Relaxed surfaces of SrSn2 (P-3m1)

Miller indices refer to the conventional cell with roughly a = 4.6 Å, c = 5.3 Å. A slab's termination, or an adsorbate's site, needn't be the most stable one. Unless it was free, the lattice is the bulk crystal's, which may come from another functional.

A (01-11) slab (10 Sn and 5 Sr atoms), relaxed in r2SCAN:
15
Lattice="4.5825 0 0 -2.2913 6.751 0 0 0 28.5886" pbc="T T F"
Sn 2.291 2.259 7.524
Sn 0 3.902 8.042
Sr 2.291 6.481 7.977
Sn 0 4.74 10.922
Sr 2.291 2.25 10.997
Sn 2.291 6.486 11.338
Sn 0 0.405 14.179
Sr 0 4.666 14.294
Sn 2.291 2.176 14.41
Sn 2.291 2.846 17.251
Sr 0 0.331 17.591
Sn 0 4.591 17.667
Sn 0 5.43 20.547
Sr 2.291 2.851 20.611
Sn 0 0.322 21.064

A (11-22) slab (18 Sn and 9 Sr atoms), relaxed in r2SCAN:
27
Lattice="7.1292 0 0 0 7.9372 0 0 0 30.2327" pbc="T T F"
Sn 2.54 5.309 8.081
Sn 2.661 2.549 8.283
Sr 6.003 4.036 8.378
Sn 0.292 1.293 9.385
Sr 4.246 7.92 9.802
Sn 1.053 6.577 10.191
Sn 5.841 5.315 11.363
Sr 2.702 3.94 11.587
Sn 6.761 2.612 11.991
Sn 4.334 1.323 12.95
Sr 1.24 7.911 13.29
Sn 5.275 6.658 13.852
Sn 2.859 5.291 14.731
Sr 6.894 3.969 15.116
Sn 3.801 2.646 15.502
Sn 1.385 1.279 16.381
Sr 5.42 0.027 16.942
Sn 2.326 6.615 17.283
Sn 7.028 5.325 18.242
Sr 3.958 3.997 18.646
Sn 0.818 2.623 18.869
Sn 5.607 1.36 20.042
Sr 2.414 0.017 20.431
Sn 6.368 6.644 20.847
Sr 0.656 3.901 21.855
Sn 3.998 5.388 21.949
Sn 4.12 2.628 22.152

A (10-11) slab (10 Sn and 5 Sr atoms), relaxed in r2SCAN:
15
Lattice="4.5825 0 0 2.2913 6.751 0 0 0 30.0354" pbc="T T F"
Sn 2.291 1.668 7.783
Sr 4.583 4.624 8.658
Sn 4.583 1.162 9.437
Sn 2.291 5.445 10.965
Sr 2.291 2.102 11.766
Sn 4.583 5.574 12.738
Sn 4.583 3.01 14.122
Sr 2.291 6.503 15.018
Sn 2.291 3.245 15.914
Sn 2.291 0.682 17.298
Sr 4.583 4.153 18.27
Sn 4.583 0.811 19.071
Sn 2.291 5.093 20.598
Sr 2.291 1.631 21.378
Sn 4.583 4.587 22.252

A (0001) slab (12 Sn and 6 Sr atoms), relaxed in r2SCAN:
18
Lattice="4.5825 0 0 0 7.9372 0 0 0 31.7839" pbc="T T F"
Sr 0 0.001 8.25
Sn 0 2.784 9.64
Sn 2.291 6.519 9.903
Sn 2.291 1.378 10.974
Sn 0 5.246 11.091
Sr 0 0.055 13.109
Sr 2.291 3.921 13.206
Sn 0 2.659 15.305
Sn 2.291 6.605 15.251
Sn 2.291 1.309 16.479
Sn 0 5.301 16.533
Sr 0 0.048 18.578
Sr 2.291 3.914 18.675
Sn 2.291 6.66 20.693
Sn 0 2.591 20.81
Sn 0 5.387 21.881
Sn 2.291 1.185 22.144
Sr 2.291 3.968 23.534
